Relaxed structures from a DFT study of a Ge dangling bond (backed by three O) near the interface of nitrided GeO2 on Ge(001)

They can include metastable forms and reference structures, such as a clean host or a free molecule. Learned potentials proposed many of the starting structures, and made any amorphous part.

A periodic cell (Ge250H7N16O112, net moment 1 μB), relaxed in HSE06:
385
Lattice="11.3532 11.3532 0 -11.3532 11.3532 0 0.4159 -0.037 28.0251" pbc="T T T"
O 0.15 6.223 0.206
O -5.821 11.384 0.159
O 5.534 11.388 0.164
O -5.693 16.827 0.205
O 5.662 16.829 0.201
O 0.128 17.583 0.218
Ge -4.395 6.553 0.793
Ge -6.824 10.051 0.784
Ge 4.529 10.055 0.788
Ge -4.401 17.909 0.795
Ge -10.158 12.305 0.852
Ge 1.192 12.299 0.857
Ge 1.507 7.085 1.03
Ge -0.702 10.594 0.958
Ge -6.875 15.758 1.002
Ge 4.478 15.76 0.997
Ge 1.498 18.442 1.029
Ge -0.701 21.953 0.956
Ge -1.79 3.564 1.065
Ge -1.79 14.916 1.062
Ge -3.647 13.278 1.201
Ge 7.704 13.281 1.202
Ge -5.46 8.451 2.074
Ge 5.891 8.453 2.078
Ge 0.178 2.735 2.224
Ge -2.712 5.532 2.248
Ge -8.394 11.281 2.242
Ge 2.958 11.281 2.247
Ge 0.177 14.087 2.224
Ge -2.712 16.886 2.244
Ge 0.162 8.691 2.259
Ge -2.558 11.415 2.321
Ge 8.794 11.417 2.318
Ge 0.16 20.049 2.261
Ge 2.954 5.676 2.385
Ge -5.539 14.211 2.377
Ge 5.811 14.213 2.377
Ge 2.952 17.033 2.379
Ge -1.286 7.112 3.551
Ge -4.035 9.867 3.552
Ge 7.319 9.868 3.552
Ge -1.288 18.466 3.55
Ge 1.548 4.183 3.676
Ge -6.913 7.154 3.655
Ge 4.44 7.153 3.659
Ge -6.973 12.719 3.66
Ge 4.379 12.721 3.662
Ge 1.548 15.537 3.673
Ge -1.202 1.429 3.811
Ge -4.131 4.274 3.81
Ge -9.737 9.922 3.779
Ge 1.616 9.918 3.781
Ge -1.202 12.782 3.811
Ge -4.129 15.627 3.808
Ge 0.126 5.669 5.023
Ge -5.487 11.286 5.01
Ge 5.866 11.287 5.01
Ge 0.126 17.023 5.021
Ge -5.54 5.734 5.139
Ge 5.815 5.733 5.14
Ge -8.313 8.501 5.143
Ge -2.674 8.487 5.059
Ge 3.04 8.499 5.145
Ge -8.379 14.139 5.107
Ge 2.973 14.142 5.107
Ge -2.674 19.84 5.06
Ge -2.671 2.841 5.164
Ge -11.156 11.346 5.181
Ge 0.198 11.345 5.181
Ge -2.67 14.194 5.164
Ge -1.257 4.286 6.528
Ge 1.582 7.04 6.48
Ge -4.097 7.126 6.533
Ge -6.89 9.927 6.519
Ge -1.252 9.9 6.513
Ge 4.464 9.928 6.519
Ge -4.098 12.717 6.487
Ge 7.255 12.717 6.488
Ge -6.961 15.604 6.496
Ge -1.256 15.64 6.527
Ge 4.392 15.605 6.496
Ge 1.583 18.394 6.478
Ge -4.096 18.479 6.535
Ge -1.252 21.253 6.513
Ge -9.766 12.761 6.586
Ge 1.587 12.762 6.585
Ge 2.984 5.646 7.947
Ge -2.673 5.699 7.929
Ge 0.178 8.472 7.905
Ge -8.323 11.327 7.94
Ge -2.673 11.331 7.933
Ge 3.03 11.328 7.94
Ge 8.68 11.331 7.933
Ge -5.525 14.163 7.883
Ge 5.828 14.164 7.882
Ge 2.984 17 7.946
Ge -2.672 17.052 7.929
Ge 0.179 19.825 7.904
Ge 0.151 2.85 7.96
Ge -5.507 8.519 7.975
Ge 5.846 8.519 7.975
Ge 0.152 14.204 7.959
Ge -4.111 4.256 9.286
Ge -1.242 7.094 9.346
Ge -9.744 9.877 9.33
Ge 1.61 9.878 9.329
Ge -6.926 12.759 9.332
Ge 4.427 12.76 9.332
Ge -4.11 15.608 9.286
Ge -1.241 18.448 9.346
Ge -1.275 1.419 9.376
Ge 1.576 4.24 9.383
Ge -6.945 7.077 9.374
Ge 4.408 7.077 9.374
Ge -4.077 9.934 9.37
Ge 7.276 9.935 9.37
Ge -1.274 12.773 9.375
Ge 1.577 15.594 9.383
Ge 0.182 11.296 10.727
Ge 0.182 22.648 10.727
Ge -2.725 2.89 10.758
Ge 0.165 5.687 10.773
Ge -2.657 8.505 10.764
Ge 2.999 8.491 10.827
Ge -5.509 11.36 10.754
Ge 5.844 11.361 10.753
Ge -8.346 14.148 10.762
Ge 3.008 14.149 10.763
Ge -2.724 14.243 10.758
Ge -5.502 16.99 10.761
Ge 0.166 17.041 10.773
Ge 5.851 16.99 10.763
Ge 3 19.844 10.827
Ge -2.656 19.858 10.763
Ge -1.305 4.328 12.171
Ge -4.071 7.075 12.166
Ge 1.565 7.058 12.248
Ge -6.88 9.932 12.198
Ge -1.225 9.896 12.177
Ge 4.473 9.932 12.197
Ge -9.743 12.683 12.151
Ge 1.611 12.684 12.151
Ge -4.168 12.836 12.161
Ge 7.185 12.836 12.162
Ge -6.917 15.553 12.171
Ge 4.436 15.553 12.173
Ge -1.304 15.681 12.171
Ge -4.07 18.429 12.164
Ge 1.567 18.411 12.249
Ge -1.225 21.249 12.178
Ge 0.11 2.788 13.414
Ge -2.688 11.41 13.44
Ge 8.664 11.41 13.44
Ge 0.112 14.143 13.414
Ge 3.034 5.585 13.59
Ge -5.457 8.483 13.606
Ge 5.896 8.483 13.603
Ge -8.281 11.331 13.639
Ge 3.072 11.332 13.639
Ge 3.036 16.939 13.593
Ge -2.677 5.76 13.688
Ge 0.117 8.457 13.683
Ge -5.594 14.158 13.705
Ge 5.759 14.158 13.707
Ge -2.675 17.114 13.686
Ge 0.118 19.809 13.684
Ge 1.522 4.094 14.849
Ge -4.02 10.026 14.905
Ge 7.332 10.025 14.904
Ge -1.313 12.81 14.862
Ge 10.039 12.809 14.862
Ge 1.523 15.449 14.851
Ge 4.461 7.037 14.983
Ge 1.639 9.885 14.98
Ge -4.083 15.594 14.994
Ge 7.27 15.593 14.999
Ge 4.463 18.39 14.989
Ge 1.639 21.237 14.981
Ge -6.989 12.727 15.242
Ge 4.364 12.727 15.243
Ge -1.377 7.21 15.283
Ge -1.377 18.563 15.283
Ge 0.2 0.075 16.151
Ge 0.335 5.697 16.222
Ge 0.201 11.43 16.152
Ge 0.335 17.05 16.225
Ge -2.633 2.867 16.346
Ge 2.757 8.131 16.328
Ge -2.633 14.223 16.342
Ge 2.757 19.483 16.332
Ge -5.34 5.788 16.413
Ge 6.013 5.791 16.404
Ge 2.498 2.543 16.511
Ge -2.319 9.27 16.512
Ge 9.033 9.27 16.511
Ge -5.389 11.277 16.49
Ge 5.963 11.276 16.491
Ge 2.499 13.898 16.513
O 1.66 6.79 16.552
O 1.658 18.144 16.559
O -4.138 7.014 16.922
O 7.211 7.023 16.911
N 1.221 1.307 17.182
H -1.705 3.715 17.212
N -0.901 10.296 17.17
N 10.452 10.294 17.17
N 1.224 12.66 17.184
H -1.707 15.072 17.207
O -6.374 10.18 17.48
O 4.979 10.178 17.481
O 0.176 4.768 17.749
Ge 7.224 12.949 17.773
Ge -4.126 12.95 17.77
O 0.174 16.118 17.751
O 5.343 5.248 17.945
N 2.932 3.601 18.013
O 3.184 8.235 18.028
O -5.659 13.833 18.032
O 5.692 13.834 18.03
N 2.929 14.952 18.02
O 5.338 16.6 17.954
O 3.186 19.59 18.032
N -3.272 9.38 18.125
N 8.079 9.381 18.124
Ge -4.036 7.775 18.511
Ge 7.314 7.775 18.505
Ge -6.68 15.124 18.587
Ge 4.67 15.121 18.594
Ge -6.812 9.031 18.721
Ge 4.54 9.027 18.72
Ge 1.524 4.452 18.838
Ge -0.266 9.623 18.772
O 1.362 10.243 18.783
Ge -9.808 11.985 18.829
Ge 1.551 11.985 18.83
Ge 1.52 15.803 18.843
Ge -0.271 20.977 18.775
O 1.357 21.596 18.785
O -0.165 7.887 18.889
O -0.171 19.242 18.897
O -5.62 7.864 19.187
O 5.731 7.858 19.182
O -8.156 12.288 19.269
O 3.204 12.283 19.272
N -3.177 12.484 19.317
N 8.166 12.482 19.325
O -3.001 6.826 19.496
Ge -2.933 10.627 19.486
Ge 8.412 10.626 19.49
O -3 18.168 19.476
O 1.856 5.986 19.589
O 1.847 17.339 19.593
O -2.799 4.023 19.837
O -2.796 15.371 19.832
O -1.322 10.219 20.041
O 10.026 10.224 20.041
O 0.444 0.949 20.133
O 0.448 12.302 20.132
O 0.881 3.597 20.204
Ge 0.477 6.885 20.176
O 0.877 14.953 20.212
Ge 0.469 18.236 20.183
O -7.227 9.716 20.255
O 4.124 9.707 20.256
O -6.545 15.136 20.332
O 4.804 15.125 20.338
Ge -2.494 5.59 20.576
O -4.133 10.125 20.628
O 7.221 10.093 20.634
Ge -7.453 11.375 20.586
Ge 3.901 11.367 20.591
Ge -2.907 13.793 20.63
Ge 8.442 13.796 20.634
Ge -2.505 16.94 20.57
O -0.795 5.877 20.843
O -5.972 12.237 20.831
O 5.383 12.226 20.843
O -0.809 17.235 20.853
Ge 0.265 2.319 21.173
Ge 0.267 13.668 21.177
O 1.152 7.868 21.433
Ge -5.969 13.886 21.414
Ge 5.382 13.876 21.422
O 1.148 19.211 21.443
O -1.435 2.351 21.587
O -1.434 13.7 21.588
O -4.26 14.031 21.759
O 7.09 14.034 21.764
O -8.469 11.468 21.983
O 2.877 11.461 21.981
O -3.372 5.688 22.09
O -3.408 17.034 22.071
Ge -4.042 9.991 22.359
Ge 7.335 9.954 22.377
O -3.138 8.497 22.547
O 8.292 8.464 22.536
O 1.232 2.276 22.641
O 1.232 13.622 22.647
O -7.154 13.937 22.719
O 4.197 13.927 22.727
O -5.632 7.338 22.986
O 5.743 7.446 22.975
H -5.423 10.031 22.966
O -3.011 11.272 23
O 8.349 11.281 23.002
Ge -8.563 12.902 22.973
Ge 2.789 12.89 22.979
Ge -3.9 18.39 23.049
Ge -3.906 7.035 23.058
Ge 1.521 7.462 23.077
Ge 1.515 18.799 23.086
O 1.657 5.695 23.283
O 1.638 17.031 23.293
O 3.066 8.149 23.52
O 3.066 19.469 23.532
O 0.203 8.29 23.891
O 0.204 19.638 23.899
Ge -6.867 7.346 24.21
Ge 4.497 7.396 24.192
O 4.212 5.703 24.545
O -8.398 12.279 24.582
O 2.959 12.258 24.584
O 4.185 17.016 24.586
Ge 2.557 5.176 24.726
O -3.588 6.846 24.738
Ge -2.752 11.381 24.725
Ge 8.6 11.381 24.734
Ge 2.525 16.502 24.739
O -3.629 18.174 24.733
O -1.953 12.886 25.119
O 9.403 12.883 25.129
Ge -0.268 9.368 25.173
O -1.938 9.893 25.192
O 9.418 9.892 25.193
O 0.482 10.954 25.186
H -4.173 15.425 25.231
H 7.187 15.435 25.226
Ge -0.264 20.721 25.177
O 0.487 22.306 25.188
O 2.659 3.515 25.251
O 2.627 14.839 25.258
O -4.377 11.325 25.43
O 6.976 11.324 25.435
N -3.229 4.191 25.587
N -3.239 15.539 25.598
O -0.988 5.876 25.692
O -6.444 8.193 25.684
O 4.909 8.218 25.682
O -1.01 17.243 25.693
Ge -9.301 11.399 25.79
Ge 2.047 11.392 25.794
Ge -2.729 5.884 25.884
O 1.82 6.272 25.854
Ge -2.75 17.237 25.887
O 1.793 17.598 25.869
O -8.671 9.823 26.131
O 2.658 9.812 26.155
O -6.32 13.26 26.174
O 5.026 13.255 26.175
Ge -2.453 14.09 26.314
Ge 8.899 14.094 26.315
Ge 0.285 6.65 26.567
O 0.01 8.384 26.599
Ge -7.914 13.925 26.559
Ge 3.432 13.917 26.564
Ge 0.264 18.002 26.577
O 0.013 19.741 26.605
Ge -4.989 12.279 26.768
Ge 6.361 12.282 26.771
Ge -7.458 8.869 26.955
Ge 3.894 8.874 26.961
N -9.111 12.62 27.131
N 2.24 12.611 27.137
O -1.144 3.386 27.3
O -1.141 14.738 27.297
O -3.021 6.786 27.362
N -3.592 13.206 27.417
N 7.754 13.216 27.418
O -3.039 18.149 27.357
H -0.87 10.278 27.609
H 10.483 10.281 27.609
O 3.074 18.954 27.844
O 3.727 3.702 27.86
O 3.099 7.595 27.859
O 3.725 15.056 27.857

A periodic cell (Ge250H7N16O112, charge -1), relaxed in HSE06:
385
Lattice="11.3532 11.3532 0 -11.3532 11.3532 0 0.4159 -0.037 28.0251" pbc="T T T"
O 0.107 6.246 0.235
O -5.809 11.389 0.167
O 5.511 11.405 0.159
O -5.704 16.824 0.197
O 5.645 16.83 0.212
O 0.128 17.614 0.2
Ge -4.41 6.55 0.801
Ge -6.821 10.056 0.779
Ge 4.529 10.052 0.763
Ge -10.167 12.292 0.849
Ge -4.402 17.904 0.767
Ge 1.193 12.297 0.851
Ge -1.798 3.554 1.039
Ge 1.493 7.095 1.029
Ge -0.706 10.597 0.958
Ge -6.885 15.755 0.992
Ge 4.466 15.755 1.005
Ge 1.5 18.446 1.024
Ge -0.711 21.947 0.952
Ge -1.793 14.921 1.056
Ge -3.651 13.286 1.193
Ge 7.694 13.278 1.185
Ge -5.468 8.453 2.078
Ge 5.891 8.451 2.059
Ge 0.17 2.733 2.21
Ge -2.713 5.523 2.237
Ge -8.396 11.28 2.239
Ge 2.959 11.271 2.236
Ge 0.175 14.086 2.216
Ge -2.717 16.891 2.233
Ge 0.156 8.696 2.266
Ge -2.566 11.42 2.315
Ge 8.786 11.418 2.312
Ge 0.16 20.05 2.259
Ge 2.946 5.679 2.374
Ge -5.544 14.214 2.374
Ge 5.809 14.208 2.375
Ge 2.943 17.032 2.383
Ge -1.293 7.108 3.547
Ge 7.315 9.865 3.543
Ge -1.289 18.465 3.545
Ge 4.439 7.154 3.645
Ge -4.038 9.869 3.55
Ge 1.542 4.181 3.665
Ge -6.92 7.153 3.657
Ge -6.976 12.72 3.657
Ge 4.375 12.714 3.655
Ge 1.542 15.534 3.673
Ge -1.207 1.43 3.803
Ge -4.131 4.27 3.805
Ge -9.738 9.922 3.779
Ge 1.615 9.922 3.781
Ge -1.205 12.784 3.806
Ge -4.131 15.631 3.802
Ge 0.124 5.668 5.018
Ge -5.489 11.287 5.01
Ge 5.865 11.283 5.005
Ge 0.122 17.021 5.02
Ge -5.541 5.732 5.135
Ge 5.812 5.736 5.134
Ge -8.316 8.501 5.145
Ge -2.676 8.486 5.057
Ge 3.04 8.498 5.139
Ge -8.383 14.142 5.101
Ge 2.972 14.137 5.103
Ge -2.676 19.84 5.054
Ge -2.673 2.84 5.162
Ge -11.159 11.349 5.176
Ge 0.196 11.348 5.179
Ge -2.673 14.198 5.16
Ge -1.258 4.285 6.525
Ge 1.582 7.039 6.475
Ge -4.099 7.126 6.532
Ge -6.89 9.927 6.519
Ge -1.252 9.9 6.51
Ge 4.463 9.925 6.517
Ge -4.098 12.719 6.486
Ge 7.254 12.714 6.485
Ge -6.962 15.606 6.491
Ge -1.258 15.639 6.528
Ge 4.392 15.602 6.492
Ge 1.58 18.392 6.479
Ge -4.097 18.48 6.531
Ge -1.253 21.254 6.509
Ge -9.768 12.763 6.583
Ge 1.586 12.762 6.585
Ge 2.985 5.647 7.946
Ge -2.673 5.699 7.927
Ge 0.18 8.472 7.902
Ge -8.324 11.329 7.939
Ge -2.671 11.331 7.932
Ge 3.03 11.326 7.939
Ge 8.68 11.33 7.932
Ge -5.525 14.167 7.881
Ge 5.828 14.162 7.881
Ge 2.985 16.998 7.945
Ge -2.673 17.054 7.929
Ge 0.177 19.826 7.903
Ge 0.151 2.851 7.959
Ge -5.507 8.519 7.976
Ge 5.846 8.52 7.975
Ge 0.152 14.204 7.961
Ge -4.109 4.253 9.286
Ge -1.241 7.094 9.344
Ge -9.743 9.878 9.329
Ge 1.611 9.876 9.33
Ge -6.925 12.761 9.331
Ge 4.428 12.758 9.333
Ge -4.11 15.61 9.288
Ge -1.241 18.448 9.347
Ge -1.274 1.419 9.376
Ge 1.577 4.241 9.383
Ge -6.944 7.075 9.374
Ge 4.409 7.077 9.375
Ge -4.074 9.934 9.371
Ge 7.277 9.934 9.372
Ge -1.272 12.771 9.377
Ge 1.58 15.592 9.385
Ge 0.186 11.294 10.73
Ge 0.183 22.649 10.729
Ge -2.724 2.888 10.76
Ge 0.165 5.688 10.773
Ge -2.653 8.504 10.766
Ge 3.002 8.492 10.83
Ge -5.506 11.363 10.752
Ge 5.845 11.36 10.757
Ge -8.343 14.15 10.763
Ge 3.011 14.147 10.766
Ge -2.721 14.244 10.759
Ge -5.499 16.994 10.766
Ge 0.17 17.041 10.774
Ge 5.854 16.988 10.764
Ge 3.002 19.843 10.826
Ge -2.656 19.858 10.766
Ge -1.303 4.327 12.173
Ge -4.066 7.071 12.168
Ge 1.565 7.058 12.248
Ge -6.876 9.934 12.194
Ge -1.22 9.894 12.182
Ge 4.477 9.931 12.204
Ge -9.741 12.685 12.153
Ge 1.617 12.68 12.157
Ge -4.165 12.838 12.164
Ge 7.188 12.833 12.168
Ge -6.916 15.555 12.174
Ge 4.441 15.55 12.178
Ge -1.3 15.682 12.172
Ge -4.068 18.432 12.173
Ge -1.223 21.249 12.18
Ge 1.571 18.411 12.251
Ge 0.113 2.789 13.419
Ge -2.683 11.412 13.442
Ge 8.668 11.407 13.446
Ge 0.117 14.141 13.415
Ge 3.034 5.587 13.591
Ge -5.453 8.485 13.601
Ge 5.902 8.489 13.617
Ge -8.274 11.334 13.637
Ge 3.041 16.938 13.596
Ge -2.677 5.753 13.696
Ge 0.122 8.455 13.692
Ge 3.081 11.331 13.651
Ge -5.588 14.164 13.709
Ge 5.761 14.153 13.716
Ge -2.666 17.117 13.69
Ge 0.121 19.809 13.685
Ge 1.525 4.096 14.854
Ge -4.018 10.027 14.903
Ge 7.341 10.03 14.922
Ge -1.308 12.811 14.866
Ge 10.044 12.807 14.866
Ge 1.529 15.443 14.854
Ge 4.46 7.036 14.985
Ge 1.646 9.882 14.99
Ge -4.078 15.602 15.001
Ge 7.275 15.581 15.011
Ge 4.472 18.395 14.987
Ge 1.643 21.241 14.976
Ge -6.984 12.732 15.242
Ge -1.375 7.205 15.289
Ge 4.377 12.72 15.263
Ge -1.374 18.571 15.289
Ge 0.209 0.077 16.155
Ge 0.339 5.694 16.235
Ge 0.204 11.427 16.157
Ge 0.339 17.052 16.217
Ge 2.768 8.131 16.344
Ge -2.629 14.226 16.347
Ge 2.76 19.488 16.326
Ge -5.336 5.788 16.411
Ge 6.019 5.803 16.407
Ge 8.72 14.201 16.362
Ge 2.504 2.546 16.517
Ge -2.322 9.267 16.513
Ge 9.041 9.275 16.533
Ge -5.383 11.281 16.488
Ge 5.983 11.275 16.525
Ge 2.503 13.89 16.52
O 1.678 18.133 16.536
O 1.652 6.802 16.555
O -4.124 7.003 16.929
O 7.185 7.064 16.89
N 1.227 1.311 17.184
H -1.697 3.709 17.204
N -0.905 10.294 17.168
N 10.47 10.293 17.164
N 1.227 12.653 17.19
H -1.7 15.072 17.211
O 4.991 10.14 17.459
O -6.374 10.18 17.467
O 0.179 16.117 17.738
O 0.186 4.758 17.759
Ge -4.12 12.95 17.776
Ge 7.239 12.944 17.827
O 5.356 5.242 17.945
O 5.31 16.62 17.941
N 2.942 3.609 18.013
O 3.205 8.224 18.038
O -5.658 13.826 18.03
O 5.715 13.871 18.013
N 2.929 14.944 18.024
O 3.173 19.606 18.027
N -3.275 9.379 18.126
N 8.119 9.371 18.147
Ge -4.038 7.773 18.515
Ge 7.329 7.779 18.511
Ge -6.67 15.123 18.591
Ge 4.671 15.132 18.595
Ge -6.817 9.037 18.714
Ge 4.565 9.017 18.734
Ge 1.538 4.456 18.85
Ge -0.269 9.62 18.771
O 1.361 10.227 18.764
O -10.006 10.261 18.804
Ge -9.819 11.999 18.841
Ge 1.571 11.966 18.832
Ge 1.517 15.798 18.84
Ge -0.287 20.993 18.79
O -0.174 7.886 18.897
O -0.152 19.256 18.885
O 5.74 7.829 19.182
O -5.629 7.865 19.174
O -8.164 12.3 19.275
O 3.225 12.259 19.251
N -3.178 12.478 19.323
N 8.196 12.494 19.36
O -2.982 18.078 19.375
O -3.012 6.839 19.524
Ge -2.935 10.625 19.488
O 1.861 6.001 19.58
Ge 8.38 10.604 19.583
O 1.853 17.333 19.582
O -2.802 4.026 19.846
O -2.764 15.354 19.844
O -1.322 10.22 20.04
O 0.425 0.984 20.13
O 10.028 10.23 20.064
O 0.477 12.279 20.143
O 0.94 3.611 20.24
Ge 0.479 6.885 20.182
O -7.223 9.724 20.248
O 4.107 9.71 20.248
O 0.849 14.941 20.19
Ge 0.479 18.247 20.17
O -6.537 15.131 20.334
O 4.806 15.166 20.337
Ge -2.496 5.587 20.585
O -4.131 10.114 20.631
O 7.095 10.112 20.576
Ge -7.456 11.382 20.585
Ge 3.946 11.375 20.59
Ge -2.896 13.787 20.641
Ge -2.49 16.943 20.567
Ge 8.446 13.8 20.667
O -0.793 5.87 20.838
O -5.972 12.237 20.829
O 5.394 12.298 20.779
O -0.79 17.242 20.835
Ge 0.27 2.341 21.192
Ge 0.275 13.654 21.174
Ge -5.963 13.884 21.421
Ge 5.389 13.918 21.425
O 1.177 19.213 21.428
O 1.151 7.854 21.45
O -1.422 2.413 21.614
O -1.424 13.657 21.595
O -4.254 14.021 21.768
O 7.089 14.09 21.782
O -8.469 11.466 21.983
O 2.908 11.482 21.97
O -3.362 5.697 22.105
O -3.368 17.055 22.065
O 8.118 8.565 22.437
Ge -4.05 9.994 22.364
Ge 6.899 10.02 22.42
O -3.143 8.505 22.571
O 1.247 13.63 22.638
O 1.24 2.272 22.659
O -7.145 13.926 22.729
O 4.203 13.956 22.729
O 8.245 11.293 22.909
Ge 7.459 7.105 22.995
O 5.698 7.195 22.967
O -5.642 7.347 22.973
H -5.433 10.04 22.963
O -3.02 11.276 23.004
Ge -8.558 12.894 22.984
Ge 2.807 12.903 22.97
Ge -3.916 7.039 23.064
Ge 1.516 7.439 23.094
Ge 1.507 18.808 23.079
O 1.617 5.671 23.313
O 1.634 17.04 23.298
O 3.059 19.479 23.53
O 3.062 8.095 23.556
O 0.199 8.283 23.898
O 0.188 19.636 23.88
Ge 4.502 7.321 24.202
Ge -6.874 7.355 24.201
O 4.164 5.65 24.627
Ge 8.537 11.389 24.595
O -8.383 12.252 24.587
O 2.954 12.289 24.586
O 4.183 17.027 24.584
O -3.629 6.844 24.749
Ge -2.754 11.385 24.728
Ge 2.519 16.524 24.748
O -3.552 18.234 24.683
Ge 2.509 5.144 24.757
O -1.961 12.893 25.119
O 9.356 12.882 25.083
H -4.116 15.437 25.09
Ge -0.317 20.741 25.13
Ge -0.265 9.369 25.174
O -1.934 9.901 25.195
O 9.389 9.932 25.152
O 0.489 10.952 25.185
H 7.175 15.429 25.203
O 0.487 22.304 25.151
O 2.606 3.474 25.264
O 2.61 14.866 25.282
O -4.377 11.324 25.438
O 6.954 11.327 25.424
N -3.255 4.188 25.596
N -3.235 15.557 25.568
O -1.025 5.89 25.704
O -6.444 8.204 25.675
O 4.916 8.162 25.687
O -0.992 17.225 25.695
Ge -9.314 11.38 25.782
Ge 2.057 11.394 25.784
Ge -2.74 17.26 25.835
Ge -2.766 5.88 25.891
O 1.775 6.222 25.901
O 1.805 17.648 25.865
O 2.682 9.816 26.126
O -8.692 9.806 26.153
O -6.334 13.249 26.178
O 5.024 13.282 26.185
Ge -2.465 14.111 26.3
Ge 8.886 14.072 26.283
Ge 0.246 6.65 26.587
O 0.005 8.39 26.605
Ge -7.932 13.905 26.561
Ge 3.426 13.924 26.567
Ge 0.261 18.037 26.557
O -0.027 19.766 26.57
Ge 6.359 12.279 26.749
Ge -4.993 12.286 26.77
Ge 3.901 8.859 26.936
Ge -7.454 8.871 26.952
N -9.121 12.595 27.132
N 2.239 12.608 27.134
O -1.155 3.371 27.277
O -1.155 14.746 27.293
O -3.039 18.134 27.334
O -3.049 6.793 27.366
N -3.603 13.228 27.411
N 7.742 13.22 27.411
H -0.878 10.274 27.613
H 10.476 10.275 27.604
O 3.713 3.681 27.866
O 3.073 7.611 27.854
O 3.703 15.051 27.878
O 3.113 18.955 27.874
